Relaxed structures from a DFT study of the etch step (*Si)SiH2F + HCl(g) → *SiH + SiH2ClF(g) (HCl breaking the last Si-Si back bond) on Si(111), with one H on each top Si atom

They can include metastable forms and reference structures, such as a clean host or a free molecule. Learned potentials proposed many of the starting structures, and made any amorphous part.

A slab (1 F, 19 H and 55 Si atoms), relaxed in r2SCAN+rVV10 with the first 27 atoms held:
75
Lattice="11.531 0 0 -5.7655 9.9861 0 0 0 25" pbc="T T F"
H 1.922 1.11 6
H 5.765 1.11 6
H 9.609 1.11 6
H 0 4.438 6
H 3.844 4.438 6
H 7.687 4.438 6
H -1.922 7.767 6
H 1.922 7.767 6
H 5.766 7.767 6
Si 1.922 1.11 7.496
Si 5.765 1.11 7.496
Si 9.609 1.11 7.496
Si 0 4.438 7.496
Si 3.844 4.438 7.496
Si 7.687 4.438 7.496
Si -1.922 7.767 7.496
Si 1.922 7.767 7.496
Si 5.766 7.767 7.496
Si 0 0 8.28
Si 3.844 0 8.28
Si 7.687 0 8.28
Si -1.922 3.329 8.28
Si 1.922 3.329 8.28
Si 5.766 3.329 8.28
Si -3.844 6.657 8.28
Si 0 6.657 8.28
Si 3.844 6.657 8.28
Si 0 0 10.63
Si 7.688 0.001 10.63
Si -1.922 3.328 10.63
Si 1.922 3.327 10.63
Si 5.767 3.328 10.63
Si -3.842 6.658 10.628
Si 0 6.657 10.628
Si 3.845 6.658 10.63
Si -1.922 9.985 10.628
Si 0 2.219 11.417
Si 3.845 2.216 11.415
Si 7.688 2.219 11.422
Si -1.921 5.547 11.414
Si 1.922 5.547 11.414
Si 5.768 5.548 11.416
Si -3.843 8.876 11.415
Si 0.001 8.876 11.414
Si 3.844 8.876 11.418
Si 0 2.218 13.769
Si 3.846 2.216 13.766
Si 7.686 2.22 13.775
Si -1.924 5.549 13.764
Si 5.769 5.549 13.767
Si 1.918 5.55 13.766
Si -3.842 8.876 13.766
Si -0.001 8.879 13.764
Si 3.845 8.877 13.769
Si 1.923 1.109 14.53
Si 5.766 1.108 14.538
Si 9.61 1.109 14.534
Si -0.003 4.438 14.529
Si 3.843 4.439 14.525
Si 7.69 4.439 14.538
Si -1.92 7.766 14.529
Si 1.921 7.77 14.529
Si 5.767 7.768 14.532
H 1.921 1.101 16.025
H 5.763 1.095 16.032
H 9.615 1.107 16.029
H -0.005 4.441 16.025
H 7.702 4.448 16.031
H -1.919 7.766 16.024
H 1.917 7.772 16.025
H 5.772 7.773 16.027
Si 3.855 4.43 16.864
H 2.697 3.682 17.416
F 5.193 3.696 17.366
H 3.86 5.806 17.423

A slab (1 F, 19 H and 55 Si atoms), relaxed in r2SCAN+rVV10 with the first 27 atoms held:
75
Lattice="11.531 0 0 -5.7655 9.9861 0 0 0 25" pbc="T T F"
H 1.922 1.11 6
H 5.765 1.11 6
H 9.609 1.11 6
H 0 4.438 6
H 3.844 4.438 6
H 7.687 4.438 6
H -1.922 7.767 6
H 1.922 7.767 6
H 5.766 7.767 6
Si 1.922 1.11 7.496
Si 5.765 1.11 7.496
Si 9.609 1.11 7.496
Si 0 4.438 7.496
Si 3.844 4.438 7.496
Si 7.687 4.438 7.496
Si -1.922 7.767 7.496
Si 1.922 7.767 7.496
Si 5.766 7.767 7.496
Si 0 0 8.28
Si 3.844 0 8.28
Si 7.687 0 8.28
Si -1.922 3.329 8.28
Si 1.922 3.329 8.28
Si 5.766 3.329 8.28
Si -3.844 6.657 8.28
Si 0 6.657 8.28
Si 3.844 6.657 8.28
Si 0.001 0 10.629
Si 3.844 0 10.63
Si 7.687 -0.001 10.629
Si -1.921 3.328 10.629
Si 1.923 3.327 10.63
Si 5.765 3.328 10.63
Si -3.842 6.658 10.629
Si -0.001 6.657 10.629
Si 3.844 6.657 10.629
Si 0.001 2.218 11.416
Si 3.845 2.218 11.422
Si 7.688 2.218 11.416
Si -1.922 5.547 11.417
Si 1.921 5.548 11.412
Si 5.768 5.548 11.412
Si -3.842 8.877 11.417
Si 0.001 8.875 11.417
Si 3.844 8.876 11.415
Si 0.001 2.216 13.767
Si 3.846 2.215 13.776
Si 7.687 2.215 13.767
Si -1.922 5.547 13.769
Si 1.921 5.546 13.762
Si 5.767 5.547 13.762
Si -3.841 8.877 13.769
Si 0 8.875 13.768
Si 3.845 8.876 13.766
Si 1.922 1.109 14.537
Si 5.77 1.105 14.539
Si 9.61 1.108 14.53
Si 0 4.435 14.529
Si 3.845 4.44 14.532
Si 7.687 4.434 14.53
Si -1.92 7.765 14.533
Si 1.924 7.764 14.527
Si 5.767 7.765 14.528
H 1.916 1.111 16.032
H 5.782 1.098 16.032
H 9.611 1.107 16.025
H -0.002 4.432 16.024
H 7.681 4.433 16.026
H -1.919 7.764 16.028
H 1.931 7.758 16.024
H 5.764 7.765 16.023
Si 3.825 4.448 16.882
F 4.092 2.959 17.42
H 2.511 4.887 17.414
H 4.891 5.32 17.436

A slab (1 F, 19 H and 55 Si atoms), relaxed in r2SCAN+rVV10 with the first 27 atoms held:
75
Lattice="11.531 0 0 -5.7655 9.9861 0 0 0 27.5" pbc="T T F"
H 1.922 1.11 6
H 5.765 1.11 6
H 9.609 1.11 6
H 0 4.438 6
H 3.844 4.438 6
H 7.687 4.438 6
H -1.922 7.767 6
H 1.922 7.767 6
H 5.766 7.767 6
Si 1.922 1.11 7.496
Si 5.765 1.11 7.496
Si 9.609 1.11 7.496
Si 0 4.438 7.496
Si 3.844 4.438 7.496
Si 7.687 4.438 7.496
Si -1.922 7.767 7.496
Si 1.922 7.767 7.496
Si 5.766 7.767 7.496
Si 0 0 8.28
Si 3.844 0 8.28
Si 7.687 0 8.28
Si -1.922 3.329 8.28
Si 1.922 3.329 8.28
Si 5.766 3.329 8.28
Si -3.844 6.657 8.28
Si 0 6.657 8.28
Si 3.844 6.657 8.28
Si 0 0 10.63
Si 7.688 0.001 10.63
Si -1.922 3.328 10.63
Si 1.922 3.328 10.63
Si 5.766 3.328 10.63
Si -3.842 6.658 10.628
Si 0 6.658 10.628
Si 3.845 6.658 10.63
Si -1.922 9.985 10.628
Si 0 2.219 11.418
Si 3.845 2.216 11.415
Si 7.688 2.219 11.421
Si -1.921 5.547 11.414
Si 1.922 5.548 11.414
Si 5.768 5.548 11.415
Si -3.843 8.876 11.415
Si 0.001 8.876 11.414
Si 3.844 8.876 11.418
Si 0 2.218 13.77
Si 3.844 2.216 13.766
Si 7.686 2.22 13.774
Si -1.924 5.548 13.765
Si 5.769 5.548 13.766
Si 1.918 5.55 13.765
Si -3.842 8.876 13.766
Si -0.002 8.879 13.764
Si 3.845 8.877 13.77
Si 1.922 1.108 14.53
Si 5.766 1.108 14.537
Si 9.609 1.11 14.534
Si -0.003 4.438 14.529
Si 3.843 4.439 14.524
Si 7.689 4.439 14.537
Si -1.92 7.766 14.529
Si 1.921 7.77 14.529
Si 5.767 7.767 14.531
H 1.922 1.102 16.026
H 5.762 1.098 16.031
H 9.612 1.108 16.029
H -0.004 4.442 16.025
H 7.697 4.447 16.031
H -1.919 7.766 16.024
H 1.916 7.77 16.025
H 5.772 7.769 16.026
Si 3.836 4.439 16.863
H 2.671 3.698 17.408
F 5.167 3.706 17.383
H 3.838 5.818 17.412

A slab (1 Cl, 1 F, 20 H and 55 Si atoms), relaxed in r2SCAN+rVV10 with the first 27 atoms held:
77
Lattice="11.531 0 0 -5.7655 9.9861 0 0 0 27.5" pbc="T T F"
H 1.922 1.11 6
H 5.765 1.11 6
H 9.609 1.11 6
H 0 4.438 6
H 3.844 4.438 6
H 7.687 4.438 6
H -1.922 7.767 6
H 1.922 7.767 6
H 5.766 7.767 6
Si 1.922 1.11 7.496
Si 5.765 1.11 7.496
Si 9.609 1.11 7.496
Si 0 4.438 7.496
Si 3.844 4.438 7.496
Si 7.687 4.438 7.496
Si -1.922 7.767 7.496
Si 1.922 7.767 7.496
Si 5.766 7.767 7.496
Si 0 0 8.28
Si 3.844 0 8.28
Si 7.687 0 8.28
Si -1.922 3.329 8.28
Si 1.922 3.329 8.28
Si 5.766 3.329 8.28
Si -3.844 6.657 8.28
Si 0 6.657 8.28
Si 3.844 6.657 8.28
Si 0.001 0 10.626
Si 7.687 0 10.629
Si -1.922 3.329 10.63
Si 1.921 3.33 10.63
Si 5.767 3.328 10.63
Si -3.841 6.656 10.629
Si -0.001 6.658 10.63
Si 3.844 6.657 10.63
Si -1.922 9.985 10.628
Si 0.001 2.218 11.413
Si 3.844 2.218 11.413
Si 7.688 2.218 11.417
Si -1.92 5.547 11.421
Si 1.921 5.549 11.421
Si 5.768 5.548 11.415
Si -3.844 8.874 11.413
Si -0.001 8.877 11.418
Si 3.846 8.877 11.411
Si 0 2.217 13.762
Si 3.842 2.212 13.765
Si 7.689 2.218 13.769
Si -1.918 5.548 13.774
Si 5.771 5.548 13.766
Si 1.915 5.552 13.775
Si -3.841 8.871 13.763
Si -0.002 8.874 13.77
Si 3.846 8.877 13.759
Si 1.918 1.102 14.526
Si 5.767 1.108 14.531
Si 9.612 1.106 14.529
Si 0 4.429 14.537
Si 3.845 4.437 14.522
Si 7.691 4.436 14.533
Si -1.922 7.766 14.538
Si 1.926 7.776 14.53
Si 5.765 7.767 14.529
H 1.914 1.093 16.021
H 5.761 1.115 16.028
H 9.615 1.104 16.024
H 0.004 4.41 16.031
H 7.693 4.434 16.028
H -1.934 7.775 16.031
H 1.94 7.811 16.02
H 5.762 7.763 16.025
Si 3.811 4.367 16.861
H 2.892 3.319 17.369
H 5.159 4.174 17.449
F 3.256 5.778 17.438
H 1.468 6.35 18.016
Cl 0.236 6.601 18.292

A slab (1 Cl, 1 F, 20 H and 55 Si atoms), relaxed in r2SCAN+rVV10 with the first 27 atoms held:
77
Lattice="11.531 0 0 -5.7655 9.9861 0 0 0 27.5" pbc="T T F"
H 1.922 1.11 6
H 5.765 1.11 6
H 9.609 1.11 6
H 0 4.438 6
H 3.844 4.438 6
H 7.687 4.438 6
H -1.922 7.767 6
H 1.922 7.767 6
H 5.766 7.767 6
Si 1.922 1.11 7.496
Si 5.765 1.11 7.496
Si 9.609 1.11 7.496
Si 0 4.438 7.496
Si 3.844 4.438 7.496
Si 7.687 4.438 7.496
Si -1.922 7.767 7.496
Si 1.922 7.767 7.496
Si 5.766 7.767 7.496
Si 0 0 8.28
Si 3.844 0 8.28
Si 7.687 0 8.28
Si -1.922 3.329 8.28
Si 1.922 3.329 8.28
Si 5.766 3.329 8.28
Si -3.844 6.657 8.28
Si 0 6.657 8.28
Si 3.844 6.657 8.28
Si 3.845 0 10.629
Si 7.687 0.001 10.63
Si 1.924 3.328 10.63
Si 5.767 3.328 10.631
Si 9.608 3.328 10.63
Si -3.844 6.658 10.629
Si -0.001 6.658 10.629
Si 3.845 6.657 10.63
Si -5.764 9.984 10.627
Si 0.001 2.217 11.409
Si 3.846 2.217 11.418
Si 7.687 2.219 11.422
Si -1.922 5.547 11.415
Si 1.921 5.548 11.415
Si 5.768 5.548 11.418
Si -3.841 8.877 11.415
Si 0.001 8.876 11.418
Si 3.845 8.877 11.414
Si 0.002 2.207 13.758
Si 3.848 2.219 13.77
Si 7.686 2.218 13.776
Si -1.932 5.552 13.767
Si 1.923 5.555 13.768
Si 5.766 5.55 13.77
Si -3.84 8.876 13.766
Si 0.001 8.878 13.768
Si 3.847 8.877 13.763
Si 1.926 1.108 14.531
Si 5.767 1.107 14.542
Si 9.611 1.107 14.531
Si -0.004 4.431 14.499
Si 3.842 4.44 14.535
Si 7.685 4.437 14.54
Si -1.919 7.769 14.535
Si 1.926 7.775 14.532
Si 5.768 7.77 14.532
H 1.918 1.106 16.026
H 5.766 1.096 16.035
H 9.626 1.103 16.025
H -0.016 4.387 16.001
H 7.691 4.445 16.035
H -1.924 7.767 16.029
H 1.938 7.78 16.025
H 5.771 7.777 16.027
Si 3.797 4.454 16.876
H 0.121 5.59 17.33
F 5.019 3.564 17.417
H 2.538 3.856 17.389
H 3.952 5.825 17.42
Cl 0.282 6.447 18.277

A molecule (1 Cl, 1 F, 2 H and 1 Si atoms), relaxed in r2SCAN+rVV10:
5
pbc="F F F"
Si 0.111 -0.034 0.036
H 1.24 0.791 -0.425
H 0.252 -0.5 1.425
F 0.003 -1.304 -0.908
Cl -1.606 1.047 -0.127
